Relaxed structures: Pm-3m CsPbBr3(100) on Fd-3m ZnCr2O4(100)

1 cell of CsPbBr3(100) on 1 of ZnCr2O4(100), with [001] along [011]; the film is strained by +0.3% and −0.9% in the plane and +0.4% along its normal. The learned potential PET-MAD placed the film on the substrate, for up to three pairs of terminations. DFT then relaxed up to 6 Å on each side of the interface, with the rest of the substrate held and the rest of the film rigid, and the same atoms of each slab alone.

The interface (12 Br, 18 Cr, 4 Cs, 36 O, 4 Pb and 9 Zn atoms), relaxed in r2SCAN+rVV10:
83
Lattice="5.8641 0 0 -0.0701 5.8637 0 0 0 56" pbc="T T F"
O 5.64 0.025 6.929
O 0.963 3.127 7.025
Cr 0.5 1.507 7.333
Zn 0.007 4.417 8.024
O 1.57 1.398 9.087
O 4.154 1.536 9.106
O 4.186 4.396 9.245
Cr 2.992 0.053 9.329
Cr 2.834 2.919 9.258
O 1.605 4.446 9.347
Zn 5.77 1.459 10.261
O 2.878 3.068 11.228
Cr 1.419 4.415 11.317
Cr 4.354 4.374 11.296
O 2.906 5.735 11.262
O 5.822 3.061 11.397
O -0.068 5.73 11.401
Zn 2.916 1.482 12.375
O 1.291 4.415 13.295
O 4.468 4.38 13.295
Cr 0 0 13.394
Cr -0.035 2.932 13.394
O 4.503 1.449 13.494
O 1.326 1.483 13.494
Zn 2.88 4.398 14.437
O 5.845 0.122 15.381
O -0.016 2.809 15.381
Cr 1.448 1.466 15.48
Cr 4.381 1.466 15.48
O 2.913 0.122 15.579
O 2.916 2.809 15.579
Zn -0.052 4.398 16.523
O 1.571 1.449 17.466
O 4.258 1.483 17.466
Cr 2.932 0 17.566
Cr 2.897 2.932 17.566
O 1.536 4.38 17.665
O 4.223 4.415 17.665
Zn -0.018 1.466 18.608
O 2.878 3.054 19.552
O 2.881 5.741 19.552
Cr 1.413 4.398 19.651
Cr 4.346 4.398 19.651
O 5.81 3.054 19.751
O -0.051 5.741 19.751
Zn 2.917 1.464 20.695
O 1.261 4.402 21.621
O 4.46 4.37 21.623
Cr 5.803 2.921 21.745
Cr 5.775 5.849 21.739
O 1.307 1.479 21.829
O 4.488 1.433 21.851
Zn 2.858 4.419 22.744
O 5.841 0.116 23.72
Cr 1.474 1.434 23.744
O 5.825 2.765 23.708
O 2.872 0.134 23.826
Cr 4.318 1.418 23.831
O 2.878 2.796 23.885
Zn 0.087 4.405 24.85
Cr 3.209 3.618 25.687
O 1.481 3.92 26.065
O 4.642 4.451 26.322
Br 4.106 1.458 26.383
Pb 0.219 3.683 27.997
Br 1.041 0.462 28.675
Br 5.309 3.295 31.19
Cs 2.931 0.312 31.682
Br 5.672 0.322 34.137
Br 2.705 3.253 34.137
Pb 5.637 3.253 34.137
Cs 2.74 0.322 37.089
Br 5.637 3.253 37.089
Br 5.672 0.322 40.04
Br 2.705 3.253 40.04
Pb 5.637 3.253 40.04
Cs 2.74 0.322 42.992
Br 5.637 3.253 42.992
Br 5.656 0.319 45.865
Br 2.697 3.242 45.866
Pb 5.628 3.253 46.063
Cs 2.735 0.317 48.316
Br 5.611 3.242 48.964

The strained slab of Pm-3m CsPbBr3(100) alone (12 Br, 4 Cs and 4 Pb atoms), relaxed in r2SCAN+rVV10:
20
Lattice="5.8641 0 0 -0.0701 5.8637 0 0 0 34.56" pbc="T T F"
Pb 5.701 3.138 6.985
Br 5.74 0.206 7.319
Br 2.77 3.134 7.32
Cs 2.816 0.198 9.794
Br 5.699 3.141 9.802
Br 5.742 0.209 12.781
Br 2.775 3.14 12.781
Pb 5.707 3.14 12.781
Cs 2.81 0.209 15.732
Br 5.707 3.14 15.732
Br 5.742 0.209 18.684
Br 2.775 3.14 18.684
Pb 5.707 3.14 18.684
Cs 2.81 0.209 21.635
Br 5.707 3.14 21.635
Br 5.726 0.206 24.508
Br 2.767 3.13 24.509
Pb 5.698 3.14 24.706
Cs 2.804 0.204 26.96
Br 5.68 3.13 27.608

The interface (12 Br, 18 Cr, 4 Cs, 36 O, 4 Pb and 9 Zn atoms), relaxed in r2SCAN+rVV10:
83
Lattice="5.8641 0 0 -0.0701 5.8637 0 0 0 56" pbc="T T F"
O 0.386 0.128 7.095
O 2.293 2.94 7.492
Cr 1.266 1.533 7.566
Zn -0.014 4.917 8.572
Cr 2.898 3.001 9.3
O 4.161 1.53 9.425
O 1.526 1.418 9.504
O 4.214 4.498 9.528
Cr 2.959 0.134 9.741
O 1.581 4.51 9.656
Zn 5.731 1.479 10.583
O 2.897 3.095 11.466
Cr 1.427 4.387 11.622
Cr 4.345 4.372 11.623
O 2.903 5.741 11.62
O 5.818 3.069 11.715
O 5.789 5.723 11.713
Zn 2.915 1.546 12.664
O 1.291 4.415 13.606
O 4.468 4.38 13.606
Cr 0 0 13.705
Cr -0.035 2.932 13.705
O 4.503 1.449 13.804
O 1.326 1.483 13.804
Zn 2.88 4.398 14.748
O 5.845 0.122 15.691
O -0.016 2.809 15.691
Cr 1.448 1.466 15.791
Cr 4.381 1.466 15.791
O 2.913 0.122 15.89
O 2.916 2.809 15.89
Zn -0.052 4.398 16.833
O 1.571 1.449 17.777
O 4.258 1.483 17.777
Cr 2.932 0 17.876
Cr 2.897 2.932 17.876
O 1.536 4.38 17.976
O 4.223 4.415 17.976
Zn -0.018 1.466 18.919
O 2.878 3.054 19.863
O 2.881 5.741 19.863
Cr 1.413 4.398 19.962
Cr 4.346 4.398 19.962
O 5.81 3.054 20.061
O -0.051 5.741 20.061
Zn 2.923 1.467 21.014
O 1.293 4.445 21.948
O 4.483 4.405 21.947
Cr 0.005 0.043 22.03
Cr -0.02 2.949 22.025
O 1.337 1.511 22.15
O 4.511 1.484 22.151
Zn 2.894 4.524 23.097
O 5.851 0.207 24.023
O 0.002 2.861 23.98
O 2.937 0.23 24.19
Cr 1.499 1.511 24.162
Cr 4.366 1.527 24.159
O 2.913 2.924 24.312
Zn 0.014 4.449 24.923
O 1.428 1.736 26.109
O 4.417 1.836 26.097
Cr 2.891 2.76 26.279
Br 0.453 4.615 27.228
Pb -0.015 1.67 27.851
Br 3.005 2.749 28.774
Br 0.034 2.989 31.045
Cs 2.915 5.503 31.453
Pb 0.014 2.734 33.962
Br 2.946 2.734 33.962
Br -0.021 5.666 33.962
Br 0.014 2.734 36.914
Cs 2.911 5.666 36.914
Pb 0.014 2.734 39.865
Br 2.946 2.734 39.865
Br -0.021 5.666 39.865
Br 0.014 2.734 42.817
Cs 2.911 5.666 42.817
Br 2.938 2.723 45.691
Br -0.037 5.663 45.69
Pb 0.005 2.734 45.888
Cs 2.906 5.662 48.142
Br -0.012 2.723 48.789

The interface (12 Br, 18 Cr, 4 Cs, 36 O, 4 Pb and 9 Zn atoms), relaxed in r2SCAN+rVV10:
83
Lattice="5.8641 0 0 -0.0701 5.8637 0 0 0 56" pbc="T T F"
O 5.64 0.025 7.553
O 0.963 3.127 7.649
Cr 0.5 1.507 7.957
Zn 0.007 4.417 8.648
O 1.57 1.398 9.712
O 4.154 1.536 9.73
Cr 2.834 2.919 9.882
O 4.186 4.396 9.87
Cr 2.992 0.053 9.954
O 1.605 4.446 9.972
Zn 5.77 1.459 10.885
O 2.878 3.068 11.852
Cr 1.419 4.415 11.942
Cr 4.354 4.374 11.92
O 2.906 5.735 11.887
O 5.822 3.061 12.021
O -0.068 5.73 12.025
Zn 2.916 1.482 12.999
O 1.291 4.415 13.919
O 4.468 4.38 13.919
Cr 0 0 14.019
Cr -0.035 2.932 14.019
O 4.503 1.449 14.118
O 1.326 1.483 14.118
Zn 2.88 4.398 15.062
O 5.845 0.122 16.005
O -0.016 2.809 16.005
Cr 1.448 1.466 16.104
Cr 4.381 1.466 16.104
O 2.913 0.122 16.204
O 2.916 2.809 16.204
Zn -0.052 4.398 17.147
O 1.571 1.449 18.091
O 4.258 1.483 18.091
Cr 2.932 0 18.19
Cr 2.897 2.932 18.19
O 1.536 4.38 18.289
O 4.223 4.415 18.289
Zn -0.018 1.466 19.233
O 2.878 3.054 20.176
O 2.881 5.741 20.176
Cr 1.413 4.398 20.276
Cr 4.346 4.398 20.276
O 5.81 3.054 20.375
O -0.051 5.741 20.375
Zn 2.929 1.466 21.305
O 1.288 4.419 22.252
O 4.469 4.386 22.255
Cr 0.001 0.003 22.355
O 1.328 1.506 22.443
O 4.515 1.46 22.435
Cr 5.823 2.945 22.369
Zn 2.878 4.444 23.413
O 0.007 0.157 24.317
O -0.007 2.784 24.34
O 2.898 0.19 24.447
Cr 1.499 1.448 24.351
Cr 4.342 1.449 24.408
O 2.914 2.828 24.591
Zn -0.001 4.415 25.468
Cr 2.971 3.656 26.37
O 4.367 4.626 26.621
O 1.383 4.237 26.731
Br 3.152 1.633 27.958
Cs 0.096 5.564 28.903
Pb 3.088 2.589 30.878
Br 0.154 2.67 31.184
Br 3.044 5.588 31.332
Br 3.086 2.66 33.834
Cs 0.119 5.592 33.834
Br 0.154 2.66 36.785
Pb 3.086 2.66 36.785
Br 3.051 5.592 36.785
Br 3.086 2.66 39.736
Cs 0.119 5.592 39.736
Br 0.154 2.66 42.688
Pb 3.086 2.66 42.688
Br 3.051 5.592 42.688
Br 3.077 2.655 45.683
Cs 0.118 5.588 45.655
Br 0.148 2.652 48.145
Br 3.044 5.584 48.145
Pb 3.077 2.655 48.518

The strained slab of Pm-3m CsPbBr3(100) alone (12 Br, 4 Cs and 4 Pb atoms), relaxed in r2SCAN+rVV10:
20
Lattice="5.8641 0 0 -0.0701 5.8637 0 0 0 34.56" pbc="T T F"
Br 3.066 2.697 6.975
Cs 0.123 5.639 7.634
Pb 3.081 2.704 9.884
Br 0.15 2.7 10.043
Br 3.049 5.636 10.039
Br 3.084 2.715 12.925
Cs 0.117 5.647 12.925
Br 0.152 2.715 15.876
Pb 3.084 2.715 15.876
Br 3.049 5.647 15.876
Br 3.084 2.715 18.828
Cs 0.117 5.647 18.828
Br 0.152 2.715 21.779
Pb 3.084 2.715 21.779
Br 3.049 5.647 21.779
Cs 0.117 5.643 24.746
Br 3.075 2.711 24.774
Br 0.146 2.708 27.236
Br 3.042 5.639 27.236
Pb 3.076 2.711 27.609
